Relaxed structures: amorphous SiO2/HfO2 with an oxide layer of 75% Ca and 25% Ta

Each slab has the added oxide between SiO2 below and HfO2 above. Learned potentials melted, quenched and relaxed it. DFT then relaxed only its middle, for up to 12 steps.

A slab (Ca6Hf24O107Si24Ta2), relaxed in r2SCAN:
163
Lattice="10.5 0 0 0 10.5 0 0 0 29" pbc="T T F"
O 8.038 7.598 5.335
O 1.297 8.131 5.421
O 9.515 9.741 5.358
O 1.614 5.299 5.538
O 1.598 0.231 5.585
O 8.597 4.931 5.721
O 2.584 2.646 5.835
O 6.602 9.758 5.814
Si 0.568 9.525 5.918
Si 8.099 9.102 5.965
O 4.185 0.449 6.296
O 0.085 3.268 6.333
Si 1.607 3.85 6.343
Si 8.619 6.443 6.299
Si 1.216 6.733 6.261
Si 2.69 1.112 6.418
O 10.165 6.702 6.701
Si 9.147 3.828 6.796
O 7.977 2.748 6.962
Si 5.559 10.349 6.954
O 0.426 9.484 7.545
O 2.138 6.81 7.597
O 8.351 9.051 7.577
O 6.371 1.012 7.701
O 7.773 6.522 7.672
O 2.039 4.202 7.861
O 2.243 1.185 7.987
O 9.152 0.88 8.162
Si 7.746 1.691 8.158
O 5.19 9.317 8.186
O 9.245 4.48 8.305
Si 9.56 9.828 8.332
Si 2.451 5.575 8.609
O 4.462 2.982 8.911
O 6.657 4.666 8.932
Si 8.066 5.465 8.852
O 4.051 5.562 8.855
Si 3.261 1.887 9.213
Si 5.134 4.41 9.463
O 7.429 2.002 9.731
Si 4.661 9.559 9.691
O 9.754 9.184 9.81
O 4.073 0.605 9.877
O 1.792 5.958 10.021
O 2.308 2.647 10.287
O 8.393 6.072 10.271
O 3.551 8.663 10.428
O 6.091 9.091 10.366
O 5.198 4.732 11.034
Si 7.625 1.646 11.307
Ca 4.413 6.765 11.284
Si 9.768 8.585 11.305
O 9.217 1.266 11.373
Si 1.26 6.046 11.545
O 0.008 7.153 11.602
Si 6.735 9.214 11.837
Si 2.015 3.087 11.851
O 0.982 4.449 11.912
O 8.281 8.663 11.933
O 6.801 0.362 11.958
Ca 7.903 4.969 12.073
O 0.203 9.738 12.138
O 7.199 2.869 12.222
O 1.171 1.711 12.303
Ca 2.585 9.544 12.306
Si 10.339 0.83 12.402
O 2.376 6.704 12.525
O 3.253 3.253 12.795
O 5.801 8.316 12.796
Ca 5.183 2.203 13.322
O 3.793 0.414 13.774
O 9.848 1.057 13.938
O 9.612 3.743 14.247
O 7.801 6.119 14.185
O 2.341 8.951 14.569
O 6.736 0.963 14.684
Ca 5.938 7.412 14.828
Si 10.167 2.329 14.88
Ca 2.105 6.794 14.856
Si 3.496 9.987 15.033
O 6.857 3.875 15.172
Ta 8.565 4.939 15.339
O 1.174 2.478 15.399
O 4.17 6.164 15.552
O 4.764 9.128 15.63
O 4.614 2.716 15.75
O 9.985 6.026 15.992
O 8.806 9.713 16.047
Ta 7.591 0.666 16.174
O 9.179 2.061 16.188
Si 5.966 3.333 16.38
O 3.205 0.313 16.502
Hf 2.819 2.411 16.498
O 2.712 4.389 17.213
O 6.865 2.299 17.294
O 8.119 4.863 17.273
O 6.215 10.488 17.409
Hf 4.173 5.946 17.472
O 3.151 7.748 17.539
O 5.566 4.406 17.551
O 5.731 7.524 17.619
O 0.566 0.696 17.715
O 0.556 7.748 17.677
Hf 4.559 9.261 17.652
Hf 9.887 9.424 17.721
O 0.103 4.127 17.981
Hf 9.668 6.105 18.062
Hf 9.725 2.294 18.246
O 8.568 7.99 18.268
O 8.613 0.435 18.444
O 2.777 2.272 18.54
Hf 1.798 4.23 19.097
Hf 6.807 0.945 19.221
Hf 6.941 4.259 19.171
Hf 1.916 7.711 19.182
O 3.127 9.604 19.188
Hf 1.835 0.619 19.293
O 2.959 5.9 19.262
Hf 6.91 7.515 19.281
O 8.245 2.696 19.478
O 8.2 5.855 19.525
O 5.928 9.451 19.647
O 5.681 2.513 19.733
O 5.68 5.905 19.704
O 0.511 6.024 19.655
O 0.501 9.445 19.674
O 0.573 2.372 19.769
O 1.667 7.71 21.349
O 1.667 0.711 21.351
O 6.918 0.71 21.355
O 1.665 4.21 21.353
O 6.917 4.21 21.357
O 6.919 7.709 21.355
O 4.389 0.711 21.547
O 9.639 0.71 21.543
O 4.387 4.208 21.547
O 9.637 4.211 21.547
O 4.391 7.709 21.546
O 9.638 7.711 21.547
Hf 0.253 2.462 21.834
Hf 5.505 2.461 21.839
Hf 0.253 5.962 21.834
Hf 5.504 5.958 21.837
Hf 0.254 9.46 21.832
Hf 5.505 9.46 21.837
Hf 2.917 0.708 22.937
Hf 8.17 0.709 22.938
Hf 2.916 4.208 22.938
Hf 8.167 4.21 22.941
Hf 2.918 7.709 22.934
Hf 8.168 7.71 22.939
O 1.622 2.462 23.309
O 6.874 2.462 23.314
O 1.621 5.965 23.308
O 6.872 5.961 23.313
O 1.623 9.463 23.307
O 6.873 9.463 23.312
O 4.064 2.459 23.364
O 9.315 2.458 23.361
O 4.062 5.958 23.359
O 9.315 5.96 23.362
O 4.064 9.458 23.36
O 9.316 9.46 23.36

A slab (Ca6Hf24O107Si24Ta2), relaxed in r2SCAN:
163
Lattice="10.5 0 0 0 10.5 0 0 0 29" pbc="T T F"
O 3.55 8.438 5.391
O 6.117 7.909 5.453
O 8.722 7.001 5.624
O 0.806 8.001 5.586
O 2.307 5.9 5.832
Si 2.321 7.546 6.013
O 5.354 0.035 6.05
O 6.654 5.325 6.093
Si 4.986 8.916 6.078
Si 7.18 6.887 6.183
O 6.625 2.439 6.455
Si 10.06 7.42 6.49
O 7.717 10.283 6.919
Si 6.469 0.862 6.975
O 0.992 3.598 7.026
Si 6.401 3.985 7.036
Si 1.484 5.181 7.081
O 0.138 6.085 7.25
O 9.618 8.591 7.541
O 4.889 4.062 7.606
O 2.421 7.739 7.628
O 7.299 7.582 7.669
O 4.834 8.659 7.684
Si 8.091 9.01 7.906
O 7.447 4.266 8.235
O 2.571 5.163 8.307
Si 1.266 2.675 8.361
O 0.709 1.144 8.474
Si 3.432 8.661 8.478
O 2.777 10.134 8.471
O 6.251 1.048 8.6
O 2.889 2.609 8.552
Si 3.678 4.028 8.672
Si 1.508 0.04 9.381
O 8.011 9.396 9.448
O 0.733 3.548 9.65
Si 7.38 3.877 9.8
O 0.684 9.272 9.834
O 3.493 7.933 9.896
Ca 1.18 7.112 9.97
O 8.735 3.065 10.108
O 4.247 4.516 10.091
Si 6.014 1.304 10.214
O 6.168 2.949 10.242
O 4.437 0.992 10.517
O 7.338 5.307 10.575
O 1.923 0.811 10.805
Si 10.092 3.564 10.784
O 8.977 7.369 10.813
Si 8.107 8.814 10.973
Ca 5.125 6.996 11.139
O 9.866 5.089 11.338
O 6.856 0.68 11.366
Si 8.49 6 11.522
Si 3.295 1.273 11.603
O 6.671 8.383 11.557
Si 3.991 4.308 11.702
O 2.851 5.497 11.823
O 3.318 2.875 11.969
O 10.425 2.634 12.058
O 8.893 9.628 12.096
Ca 0.546 9.684 12.075
O 1.317 7.557 12.15
O 5.29 4.806 12.527
Si 2.497 6.757 12.809
O 3.331 0.479 13.007
O 7.792 6.057 12.984
O 3.869 7.584 13.144
Ca 6.915 10.008 13.247
Si 9.9 2.998 13.55
O 8.412 3.642 13.684
Ta 6.713 4.817 14.134
O 0.553 3.962 14.221
O 0.918 10.13 14.17
O 2.266 6.092 14.274
O 9.762 1.686 14.468
O 5.695 3.235 14.642
Hf 2.772 0.189 14.948
Si 1.769 4.709 14.991
O 3.099 3.791 15.127
O 5.581 6.021 15.086
O 8.345 9.896 15.147
Hf 4.178 7.51 15.184
O 5.466 8.889 15.223
Ta 10.084 10.44 15.505
O 4.153 1.45 15.739
Si 4.447 3.023 15.671
O 2.682 8.819 15.672
O 7.545 4.723 15.9
O 1.405 1.112 16.103
Ca 8.813 2.89 16.081
O 1.25 5.355 16.338
O 0.085 8.88 16.459
Ca 7.117 8.754 16.724
O 4.905 3.645 17.155
O 9.72 0.892 17.273
O 3.376 7.057 17.418
O 10.228 3.641 17.642
Hf 1.7 8.513 17.562
Hf 6.762 4.953 17.761
O 7.76 6.705 17.767
O 2.925 10.317 17.778
O 7.447 2.935 17.935
O 7.319 0.127 17.971
O 2.336 3.209 17.985
Hf 1.382 1.306 18.111
Hf 1.214 4.984 18.242
O 0.501 6.999 18.395
Si 6.871 1.523 18.573
O 0.666 9.863 18.803
O 5.33 1.591 19.043
O 5.31 8.63 18.952
Hf 3.941 3.397 19.1
O 5.234 5.242 19.059
Hf 9.176 6.727 19.244
Hf 4.186 6.995 19.241
Hf 9.317 10.438 19.164
Hf 9.289 3.321 19.344
Hf 4.12 10.225 19.314
O 10.484 1.702 19.608
O 7.892 4.969 19.616
O 2.777 5.119 19.677
O 2.825 8.537 19.735
O 8.53 8.602 19.661
O 2.875 1.537 19.755
O 7.934 1.583 19.834
O 10.386 4.988 19.768
O 3.948 3.335 21.409
O 9.197 3.332 21.407
O 3.949 6.823 21.407
O 9.197 6.829 21.407
O 3.951 10.324 21.403
O 9.203 10.326 21.407
O 1.418 3.327 21.598
O 6.668 3.329 21.601
O 1.419 6.826 21.598
O 6.669 6.827 21.604
O 1.423 10.327 21.605
O 6.674 10.325 21.596
Hf 2.535 1.579 21.888
Hf 7.786 1.579 21.883
Hf 2.538 5.078 21.89
Hf 7.787 5.078 21.89
Hf 2.538 8.576 21.885
Hf 7.79 8.576 21.889
Hf 5.2 3.327 22.994
Hf 10.449 3.327 22.992
Hf 5.2 6.825 22.995
Hf 10.451 6.826 22.992
Hf 5.203 10.325 22.987
Hf 10.45 10.326 22.994
O 1.094 1.579 23.417
O 3.903 1.579 23.359
O 6.345 1.574 23.408
O 9.151 1.581 23.36
O 1.098 5.075 23.415
O 3.904 5.084 23.368
O 6.348 5.074 23.419
O 9.155 5.084 23.365
O 1.1 8.575 23.415
O 3.907 8.578 23.358
O 6.35 8.579 23.416
O 9.157 8.579 23.364

A slab (Ca6Hf24O107Si24Ta2), relaxed in r2SCAN:
163
Lattice="10.5 0 0 0 10.5 0 0 0 29" pbc="T T F"
O 10.174 3.996 5.293
O 0.719 6.55 5.361
O 10.313 9.225 5.454
O 7.575 3.194 5.595
O 9.475 1.37 5.684
O 2.319 4.42 5.671
O 6.128 1.006 5.771
O 4.923 3.544 5.946
Si 0.816 5 5.925
Si 9.132 2.937 6.001
Si 0.765 8.012 6.064
O 2.261 8.677 6.125
O 4.152 6.164 6.213
Si 10.264 0.127 6.338
Si 6.217 2.586 6.272
O 5.412 8.695 6.348
Si 3.755 4.588 6.444
O 3.888 0.28 6.524
O 1.303 0.606 6.554
Si 5.433 10.312 6.665
Si 2.505 10.096 6.927
Si 4.936 7.294 7.09
O 0.504 5.069 7.523
O 6.242 6.45 7.537
O 9.269 3.171 7.605
O 0.287 7.834 7.609
O 9.679 10.195 7.801
O 6.409 2.52 7.897
O 3.454 4.271 8.008
O 8.171 8.088 7.958
O 6.099 10.469 8.148
Si 9.75 4.507 8.39
O 4.032 7.667 8.394
Si 9.619 8.668 8.358
O 8.523 5.543 8.517
Si 7.463 6.754 8.53
O 2.544 9.824 8.519
Si 6.594 1.3 8.958
O 3.583 1.898 9.252
Si 3.394 3.517 9.438
Si 3.432 8.77 9.389
O 8.099 1.37 9.538
O 10.046 4.261 9.949
O 6.756 7.063 9.912
O 9.784 8.595 9.988
O 1.937 3.556 10.099
O 4.408 9.846 10.063
O 5.737 1.413 10.343
Si 4.156 0.905 10.412
O 4.49 4.201 10.447
O 2.937 7.882 10.652
O 10.332 1.887 10.949
Si 0.536 3.37 10.864
Si 8.728 1.462 11.061
Si 6.702 7.124 11.503
Si 9.23 8.904 11.502
O 8.625 10.396 11.561
O 3.631 1.024 11.906
Si 4.914 4.761 11.932
O 5.402 8.005 11.915
O 6.382 5.588 11.981
Si 3.826 7.601 12.01
O 8.094 7.801 11.951
O 7.912 2.374 12.083
O 3.794 5.949 12.283
O 0.781 3.899 12.366
Ca 5.857 1.519 12.614
O 10.398 8.82 12.638
O 5.116 3.616 13.01
O 3.071 8.274 13.224
Ca 2.29 10.385 13.558
Ca 7.348 3.992 13.924
Ca 2.006 6.438 13.951
Hf 0.616 3.254 14.243
Si 10.094 8.508 14.272
O 6.656 0.747 14.509
O 10.422 6.966 14.508
O 8.57 8.969 14.57
O 9.383 3.686 14.75
O 1.132 1.476 14.855
O 0.608 9.459 15.114
O 7.405 5.874 15.223
O 3.767 10.305 15.202
O 1.554 4.646 15.261
O 6.203 8.29 15.482
Ta 7.316 10.012 15.618
O 6.483 3.279 15.892
O 3.243 6.864 15.868
Ca 9.691 5.503 16.055
Ca 4.833 1.752 16.161
Hf 4.176 8.681 16.184
Hf 0.258 0.522 16.503
O 8.815 0.24 16.572
Ta 6.858 6.792 16.68
Hf 2.574 5.203 16.961
O 5.922 10.369 16.98
O 3.37 3.37 17.311
Si 6.545 3.863 17.385
O 5.641 5.335 17.386
O 8.574 7.164 17.358
O 0.254 2.308 17.455
O 5.418 7.841 17.721
O 0.767 5.795 17.796
O 7.993 4.532 17.862
O 3.531 9.588 17.928
O 0.604 9.939 18.216
O 5.742 2.769 18.284
O 3.172 6.276 18.558
Hf 5.584 9.727 18.916
O 7.531 9.689 18.973
Hf 8.755 6.05 19.211
Hf 0.542 2.706 19.335
Hf 3.842 2.821 19.267
Hf 5.034 6.354 19.306
O 2.128 1.444 19.442
O 6.974 6.586 19.375
Hf 9.374 9.71 19.412
O 2.092 4.07 19.528
Hf 2.435 9.866 19.524
Hf 1.496 6.14 19.69
O 4.616 0.789 19.834
O 9.757 7.759 19.887
O 9.923 1.055 19.997
O 4.742 4.49 20.015
O 10.108 4.634 19.952
O 1.801 8.075 19.965
O 4.727 8.216 20.046
O 3.325 2.749 21.591
O 8.576 2.751 21.596
O 3.317 6.235 21.594
O 8.567 6.235 21.596
O 3.324 9.739 21.593
O 8.576 9.739 21.594
O 0.6 2.741 21.786
O 5.851 2.744 21.789
O 0.593 6.237 21.791
O 5.843 6.243 21.795
O 0.6 9.736 21.783
O 5.846 9.74 21.79
Hf 4.735 0.993 22.078
Hf 9.986 0.988 22.076
Hf 4.729 4.492 22.081
Hf 9.976 4.488 22.082
Hf 4.729 7.99 22.082
Hf 9.981 7.986 22.079
Hf 2.067 2.74 23.174
Hf 7.318 2.743 23.179
Hf 2.062 6.236 23.178
Hf 7.313 6.241 23.182
Hf 2.066 9.736 23.174
Hf 7.316 9.74 23.176
O 3.358 0.992 23.543
O 8.609 0.993 23.543
O 3.354 7.988 23.549
O 8.606 7.988 23.547
O 0.919 0.986 23.601
O 6.169 0.992 23.604
O 0.912 4.487 23.608
O 3.353 4.489 23.552
O 6.162 4.492 23.61
O 8.603 4.492 23.557
O 0.915 7.989 23.606
O 6.165 7.995 23.611

A slab (Ca6Hf24O107Si24Ta2), relaxed in r2SCAN:
163
Lattice="10.5 0 0 0 10.5 0 0 0 29" pbc="T T F"
O 3.506 0.895 5.242
O 6.03 0.002 5.369
O 0.724 1.404 5.392
O 8.492 1.073 5.47
O 3.828 8.836 5.681
Si 4.524 10.298 5.905
Si 2.151 1.126 6.125
Si 9.848 1.529 6.249
O 1.508 7.546 6.242
Si 7.138 0.727 6.315
O 7.426 4.479 6.298
O 4.62 3.964 6.354
O 1.972 4.996 6.451
O 9.909 5.659 6.532
O 9.697 3.078 6.656
Si 2.565 8.672 6.725
O 1.912 10.171 6.847
O 6.497 2.115 6.885
Si 0.924 6.165 6.916
O 2.488 2.455 7.021
Si 6.124 3.7 6.957
Si 3.104 3.962 7.021
Si 8.919 4.444 7.004
O 4.598 0.019 7.543
O 7.571 10.186 7.498
O 9.974 0.565 7.562
O 3.237 8.404 8.2
Si 8.942 10.105 8.381
O 6.092 4.233 8.5
O 3.309 4.565 8.486
O 0.801 6.593 8.485
O 8.658 4.427 8.623
O 9.435 8.549 8.615
Si 4.135 9.627 8.828
Si 4.651 4.208 9.391
Si 10.343 7.427 9.505
O 5.589 9.236 9.458
Ca 1.235 0.705 9.779
O 3.193 10.451 9.784
O 8.991 0.299 9.862
O 4.472 2.659 9.891
Si 8.328 5.228 9.992
O 7.036 6.236 9.97
O 9.489 6.309 10.272
O 4.694 5.373 10.521
O 0.626 8.18 10.712
O 1.372 2.439 10.94
Si 5.839 9.401 11.044
O 8.309 4.045 11.092
Si 5.858 6.369 11.085
Si 4.803 1.888 11.303
Si 8.676 0.09 11.476
O 5.141 0.292 11.52
O 5.409 7.892 11.533
O 7.389 9.593 11.534
O 6.174 2.633 11.703
O 8.484 1.56 12.122
Si 7.674 2.975 12.12
O 9.915 9.847 12.17
Si 0.471 8.564 12.335
O 3.679 2.329 12.364
Si 2 2.447 12.382
O 6.52 5.791 12.408
O 1.917 9.105 12.808
O 1.622 1.162 13.262
O 1.715 3.77 13.283
O 10.463 7.571 13.502
O 7.515 3.697 13.576
Si 6.397 4.956 13.788
O 4.901 4.596 14.134
Ta 2.091 10.192 14.427
O 3.753 0.258 14.84
Ca 4.143 2.582 14.816
Si 1.576 4.397 14.767
O 2.344 5.848 14.823
O 7.029 5.898 14.914
Ca 7.763 8.064 14.864
O 0.085 5.035 15.046
O 8.508 10.338 15.389
O 0.648 0.324 15.457
Ca 4.467 6.502 15.47
Ta 0.715 6.957 15.452
O 1.973 8.421 15.538
Ca 8.505 4.366 15.684
O 2.176 3.34 15.846
Si 9.674 0.778 16
O 9.335 2.369 16.015
O 5.9 2.463 16.049
O 5.817 8.36 15.99
Ca 6.368 0.24 16.104
O 9.505 7.529 16.102
O 1.102 6.458 17.276
O 9.975 0.707 17.629
O 3.957 1.641 17.735
O 4.021 6.84 17.685
O 7.622 4.075 17.82
O 4.062 4.183 17.786
O 7.416 6.845 17.83
O 7.423 1.53 17.927
Hf 2.394 2.967 17.931
O 3.931 9.372 17.907
O 7.429 9.398 17.872
Hf 5.731 2.78 18.009
O 0.428 3.743 17.982
Hf 5.721 8.086 18.071
Hf 9.055 8.099 18.079
O 0.48 8.91 18.051
Hf 2.321 8.045 18.168
Hf 9.152 2.626 18.271
O 1.93 1.313 19.115
Hf 3.873 0.269 19.329
Hf 0.546 5.299 19.329
Hf 7.484 5.436 19.341
O 9.432 6.532 19.276
Hf 0.367 0.017 19.375
Hf 4.048 5.485 19.357
Hf 7.403 0.208 19.462
O 5.621 1.343 19.575
O 2.222 6.591 19.577
O 5.716 6.608 19.594
O 2.317 4.04 19.738
O 9.225 1.354 19.838
O 5.779 4.097 19.764
O 2.229 9.344 19.844
O 5.714 9.325 19.809
O 9.12 9.266 19.829
O 9.216 4.086 19.854
O 0.473 5.206 21.485
O 3.959 5.207 21.485
O 7.463 5.206 21.481
O 0.472 10.457 21.488
O 3.967 10.455 21.492
O 7.471 10.456 21.494
O 0.473 2.68 21.687
O 3.97 2.679 21.685
O 7.475 2.681 21.682
O 0.467 7.931 21.68
O 3.966 7.931 21.686
O 7.468 7.93 21.677
Hf 2.221 3.797 21.973
Hf 5.72 3.796 21.967
Hf 9.224 3.795 21.969
Hf 2.216 9.048 21.973
Hf 5.718 9.048 21.977
Hf 9.219 9.048 21.973
Hf 0.473 1.209 23.076
Hf 3.972 1.21 23.076
Hf 7.473 1.213 23.076
Hf 0.467 6.462 23.07
Hf 3.964 6.458 23.07
Hf 7.465 6.46 23.065
O 2.217 5.168 23.447
O 5.714 5.167 23.436
O 9.217 5.17 23.436
O 2.219 10.417 23.448
O 5.721 10.418 23.449
O 9.226 10.417 23.446
O 2.223 2.36 23.503
O 5.724 2.36 23.496
O 9.222 2.36 23.503
O 2.213 7.61 23.5
O 5.718 7.607 23.498
O 9.214 7.61 23.497

A slab (Ca6Hf24O107Si24Ta2), relaxed in r2SCAN:
163
Lattice="10.5 0 0 0 10.5 0 0 0 29" pbc="T T F"
O 4.682 3.587 5.382
O 3.889 1.062 5.466
O 7.399 4.626 5.494
O 5.248 6.187 5.459
O 4.439 8.883 5.556
O 2.062 2.992 5.819
O 0.279 1.008 5.899
Si 5.783 4.693 5.877
Si 3.622 2.554 6.105
O 9.86 3.636 6.07
O 9.553 6.292 6.228
O 8.658 9.953 6.155
Si 5.192 7.603 6.254
Si 4.602 10.347 6.263
O 6.201 0.14 6.431
Si 0.587 2.57 6.391
Si 8.778 4.847 6.394
O 6.732 8.081 6.531
O 0.325 8.695 6.666
Si 10.162 10.208 6.696
Si 7.301 9.563 6.934
Si 10.303 7.266 7.319
O 5.727 4.439 7.47
O 4.367 7.405 7.624
O 3.867 2.398 7.725
O 4.069 10.345 7.809
O 8.222 4.952 7.941
O 1.017 6.368 7.935
O 0.714 2.523 8.006
O 10.142 0.188 8.25
O 7.586 9.566 8.536
Si 6.739 4.906 8.627
O 9.318 7.638 8.564
Si 4.22 1.172 8.751
Si 10.347 1.604 9.017
Si 4.479 6.776 9.098
O 5.696 1.365 9.233
O 8.975 2.416 9.238
O 5.976 6.19 9.23
Si 1.505 5.676 9.317
O 3.137 5.952 9.444
Si 8.611 8.742 9.536
O 1.251 4.17 9.577
O 7.025 4.012 9.939
O 3.281 0.954 10.142
O 4.513 7.913 10.282
O 0.525 1.27 10.43
Si 8.334 3.235 10.488
O 9.058 10.015 10.534
O 0.652 6.357 10.592
O 8.026 7.809 10.727
Ca 6.705 0.485 10.831
Ca 2.514 3.172 10.966
O 9.362 4.271 11.253
Si 10.444 10.496 11.303
O 0.871 9.265 11.442
O 7.931 2.141 11.57
Si 3.606 0.511 11.744
O 4.477 4.008 11.657
Si 0.141 5.181 11.72
Si 4.594 8.22 11.857
O 6.67 6.108 12.03
O 3.474 9.371 12.085
O 5.04 0.907 12.207
Ca 1.711 7.527 12.232
Si 7.337 7.562 12.158
O 6.113 8.697 12.24
O 1.424 4.501 12.34
O 2.375 1.348 12.51
O 10.238 0.758 12.773
Ta 5.445 4.896 12.827
O 4.162 6.931 12.804
O 10.094 6.191 12.929
Ca 8.595 2.473 13.549
Si 1.149 1.162 13.592
O 8.04 7.713 13.605
O 6.685 3.801 13.654
O 0.69 2.491 14.402
O 1.612 10.381 14.43
O 2.172 7.625 14.49
O 4.642 5.148 14.623
Hf 9.201 6.273 14.722
Ta 3.785 6.819 15.023
O 9.178 4.277 15.075
Ca 6.964 9.05 15.267
O 7.955 0.895 15.393
O 4.989 8.063 15.369
O 9.559 9.282 15.422
Hf 1.056 8.929 15.577
Ca 6.521 4.304 15.815
O 0.145 6.857 15.967
Si 9.233 0.213 16.125
O 7.581 6.538 16.055
Hf 10.4 3.07 16.22
O 0.058 1.056 16.377
O 3.236 6.26 16.816
O 1.897 9.408 17.207
O 5.844 2.844 17.343
O 8.749 2.553 17.422
O 1.22 4.138 17.354
O 5.849 10.299 17.427
O 8.612 10.266 17.576
O 9.109 4.987 17.764
O 5.542 5.58 17.838
Hf 7.107 1.342 17.85
Hf 0.415 6.121 17.909
Hf 7.607 6.379 18.096
Si 4.079 6.302 18.23
O 9.406 7.45 18.424
O 4.213 7.835 18.69
O 1.634 7.234 18.909
O 7.037 8.035 19.017
Hf 5.405 3.717 19.127
Hf 2.052 9.128 19.144
Hf 5.458 9.375 19.116
O 3.681 2.732 19.22
Hf 1.833 3.481 19.291
Hf 9.003 3.571 19.262
Hf 8.878 9.19 19.25
O 0.205 2.432 19.382
O 7.143 2.559 19.498
O 3.651 5.28 19.455
O 0.236 9.94 19.627
O 0.282 5.017 19.707
O 7.306 5.1 19.673
O 3.696 10.248 19.694
O 7.222 10.487 19.689
O 1.966 3.921 21.337
O 5.465 3.921 21.336
O 8.96 3.923 21.339
O 1.976 9.172 21.333
O 5.477 9.171 21.337
O 8.971 9.173 21.334
O 1.968 1.201 21.527
O 5.47 1.2 21.534
O 8.969 1.204 21.53
O 1.97 6.45 21.531
O 5.472 6.451 21.533
O 8.971 6.451 21.532
Hf 0.218 0.088 21.812
Hf 3.719 0.087 21.817
Hf 7.22 0.087 21.82
Hf 0.219 5.337 21.819
Hf 3.72 5.337 21.817
Hf 7.219 5.336 21.821
Hf 1.966 2.672 22.92
Hf 5.466 2.675 22.922
Hf 8.966 2.673 22.924
Hf 1.973 7.925 22.919
Hf 5.474 7.924 22.923
Hf 8.973 7.924 22.92
O 0.218 1.526 23.344
O 3.714 1.529 23.342
O 7.218 1.526 23.348
O 0.211 3.969 23.293
O 3.715 3.972 23.294
O 7.209 3.969 23.297
O 0.223 6.778 23.347
O 3.721 6.78 23.342
O 7.223 6.777 23.348
O 0.222 9.22 23.286
O 3.724 9.223 23.294
O 7.225 9.22 23.296

A slab (Ca6Hf24O107Si24Ta2), relaxed in r2SCAN:
163
Lattice="10.5 0 0 0 10.5 0 0 0 29" pbc="T T F"
O 6.337 0.711 5.323
O 6.951 3.549 5.253
O 4.456 2.57 5.624
O 8.089 6.135 5.579
O 9.718 8.455 5.636
Si 6.037 2.273 5.765
O 7.079 8.586 5.805
O 1.895 8.942 5.787
O 0.237 0.528 5.93
Si 7.242 4.876 6.226
Si 8.378 7.651 6.171
Si 0.393 9.435 6.229
Si 6.135 9.835 6.245
O 2.039 2.406 6.261
O 3.613 6.975 6.315
O 4.548 9.423 6.295
O 5.799 5.492 6.619
Si 3.227 8.515 6.643
Si 0.662 1.818 6.836
O 9.952 2.892 6.751
Si 3.451 2.865 6.88
O 3.433 4.455 7.162
Si 4.321 5.8 7.185
O 6.229 2.314 7.362
O 8.01 4.345 7.57
O 6.647 10.227 7.742
O 8.595 7.397 7.758
O 0.296 9.447 7.842
Si 8.977 3.139 8.034
O 2.76 8.645 8.216
O 3.767 2.085 8.297
Si 6.831 1.205 8.363
O 0.946 1.65 8.447
O 8.358 1.677 8.465
O 4.397 6.359 8.682
Si 1.286 8.733 8.904
O 0.512 7.299 9.081
Si 9.303 7.557 9.232
O 9.903 3.557 9.339
Si 0.751 2.684 9.647
O 2.08 3.567 9.715
O 8.608 9.062 9.689
Si 3.576 2.887 9.773
O 6.675 0.67 9.92
O 4.607 4.098 9.988
Si 7.12 9.597 10.039
O 1.245 9.682 10.147
Si 4.79 5.753 10.182
O 6.415 5.859 10.378
O 8.873 6.57 10.435
O 6.089 8.67 10.67
O 3.637 1.736 10.886
O 0.554 1.763 10.979
Si 1.031 0.217 11.339
Si 7.671 5.928 11.377
O 4.058 6.453 11.384
O 7.997 4.474 11.966
O 2.379 0.049 12.154
O 10.217 10.194 12.151
Ca 4.533 8.52 12.303
O 1.661 4.228 12.383
Si 3.545 1.33 12.527
Ca 9.986 3.757 12.582
O 7.417 6.793 12.779
O 4.29 2.928 12.964
O 4.566 0.318 13.211
O 0.857 8.033 13.283
Ca 6.261 3.909 13.476
Si 10.391 9.328 13.478
O 2.28 1.934 13.559
Ta 2.818 3.959 13.712
O 7.411 1.963 13.771
O 6.355 8.966 13.818
O 8.972 8.651 13.913
O 10.19 5.603 14.008
Si 7.484 7.907 13.968
O 2.275 6.01 14.19
Si 0.799 6.722 14.254
O 4.459 5.079 14.462
O 4.075 7.863 14.586
O 9.96 2.523 14.728
O 0.308 10.269 14.742
Si 3.685 6.406 15.019
Ca 4.814 9.877 15.167
Hf 1.341 1.577 15.293
Ta 8.231 2.038 15.354
O 1.846 3.564 15.369
O 7.547 7.343 15.575
O 7.332 3.661 15.825
O 0.689 7.229 15.818
Ca 10.317 4.553 15.998
O 2.89 0.603 16.136
Ca 9.503 8.883 16.111
O 7.955 0.291 16.2
O 3.332 6.279 16.604
O 9.034 2.693 17.328
O 0.778 1.532 17.378
Hf 7.028 7.091 17.524
O 5.878 8.959 17.541
O 5.921 5.382 17.637
Hf 1.867 7.144 17.633
O 3.177 8.823 17.725
O 0.656 9.036 17.691
O 0.851 5.404 17.799
Hf 2.121 0.05 17.892
O 6.286 1.881 17.867
O 8.507 5.698 17.942
Hf 7.381 3.805 17.977
Hf 7.213 10.496 18.075
O 8.4 8.56 18.171
O 3.676 3.592 18.878
Hf 10.101 2.076 19.035
O 3.626 0.392 19.153
O 8.843 0.391 19.16
Hf 4.593 5.328 19.186
Hf 4.589 8.784 19.177
Hf 4.799 2.042 19.269
Hf 10.085 5.254 19.277
O 3.381 6.932 19.273
Hf 10.002 9.122 19.315
O 8.746 3.651 19.511
O 0.435 7.232 19.634
O 6.012 7.217 19.558
O 6.033 0.02 19.734
O 0.836 0.202 19.695
O 0.768 3.618 19.733
O 6.083 3.744 19.72
O 4.851 1.929 21.35
O 10.102 1.928 21.343
O 10.102 5.429 21.344
O 4.852 8.928 21.349
O 10.103 8.928 21.345
O 4.851 5.428 21.35
O 2.129 1.923 21.545
O 7.377 1.924 21.545
O 2.129 5.424 21.543
O 7.378 5.425 21.544
O 2.13 8.924 21.541
O 7.38 8.923 21.545
Hf 1.017 0.173 21.828
Hf 6.266 0.173 21.834
Hf 1.017 3.674 21.828
Hf 6.265 3.674 21.834
Hf 1.016 7.174 21.827
Hf 6.266 7.174 21.834
Hf 3.602 1.922 22.934
Hf 8.854 1.923 22.929
Hf 3.601 5.423 22.934
Hf 8.853 5.423 22.93
Hf 3.601 8.922 22.932
Hf 8.854 8.922 22.931
O 4.897 0.175 23.306
O 10.149 0.177 23.301
O 4.898 3.675 23.308
O 10.149 3.675 23.3
O 4.897 7.176 23.307
O 10.15 7.176 23.302
O 2.457 0.173 23.356
O 7.709 0.173 23.357
O 2.456 3.674 23.356
O 7.709 3.674 23.356
O 2.456 7.173 23.355
O 7.708 7.173 23.358
